Relaxed structures: Fm-3m Ag(111) on Pm-3m TmAu(111)

3 cells of Ag(111) on 1 of TmAu(111), with [11-2] along [10-1]; the film is strained by −0.7% and −0.7% in the plane and +0.7% along its normal. The learned potential PET-MAD placed the film on the substrate, for up to three pairs of terminations. DFT then relaxed up to 6 Å on each side of the interface, with the rest of the substrate held and the rest of the film rigid, and the same atoms of each slab alone.

The interface (Ag15Au6Tm6), relaxed in r2SCAN+rVV10:
27
Lattice="4.9633 0 0 -2.4816 4.2983 0 0 0 36" pbc="T T F"
Tm 4.955 0.003 6.522
Au -0.007 2.869 7.56
Tm 2.477 1.433 8.575
Au 4.959 0 9.474
Tm 0.001 2.865 10.675
Au 2.482 1.433 11.79
Tm 2.478 4.297 12.677
Au 0.001 2.851 13.746
Tm 2.472 1.425 14.715
Au 2.481 4.289 15.669
Tm -0.01 2.849 16.94
Au 2.473 1.416 17.489
Ag -0.79 1.409 19.716
Ag 1.638 2.88 19.732
Ag -0.848 4.252 19.729
Ag 3.321 0 22.109
Ag 0.836 1.431 22.104
Ag -1.643 2.864 22.104
Ag 0.02 0.014 24.469
Ag 2.502 1.447 24.469
Ag 0.02 2.88 24.469
Ag 1.676 0.01 26.834
Ag -0.805 1.443 26.834
Ag 1.676 2.876 26.834
Ag 3.33 0.013 29.211
Ag 0.849 1.446 29.211
Ag -1.633 2.879 29.211

The strained slab of Fm-3m Ag(111) alone (Ag15), relaxed in r2SCAN+rVV10:
15
Lattice="4.9633 0 0 -2.4816 4.2983 0 0 0 23.04" pbc="T T F"
Ag 4.136 1.398 6.78
Ag 1.654 2.83 6.78
Ag -0.826 4.263 6.778
Ag 0.827 1.396 9.16
Ag 3.308 2.83 9.16
Ag 0.827 4.263 9.159
Ag 2.483 1.405 11.521
Ag 0.001 2.838 11.521
Ag 2.483 4.271 11.521
Ag 4.138 1.401 13.886
Ag 1.657 2.834 13.886
Ag -0.825 4.267 13.886
Ag 0.829 1.404 16.262
Ag 3.311 2.837 16.262
Ag 0.829 4.269 16.262

The interface (Ag15Au6Tm6), relaxed in r2SCAN+rVV10:
27
Lattice="4.9633 0 0 -2.4816 4.2983 0 0 0 38.4" pbc="T T F"
Au 0 2.871 7.628
Tm 2.482 1.437 8.251
Au 4.958 0.001 9.55
Tm -0.001 2.867 10.479
Au 2.483 1.436 11.27
Tm 0 0 12.592
Au -0.005 2.866 13.566
Tm 2.473 1.433 14.526
Au 4.917 0.018 15.592
Tm -0.033 2.874 16.559
Au 2.445 1.443 17.485
Tm 4.92 0.009 18.541
Ag -0.047 2.834 20.197
Ag 2.444 1.393 20.452
Ag 2.44 4.255 21.22
Ag 1.764 0.054 23.235
Ag -0.828 1.55 23.248
Ag 1.649 2.846 23.327
Ag 3.351 0.065 25.637
Ag 0.869 1.498 25.637
Ag -1.612 2.931 25.637
Ag 0.043 0.061 28.003
Ag 2.525 1.494 28.003
Ag 0.043 2.927 28.003
Ag 1.698 0.064 30.379
Ag -0.784 1.497 30.379
Ag 1.697 2.93 30.379
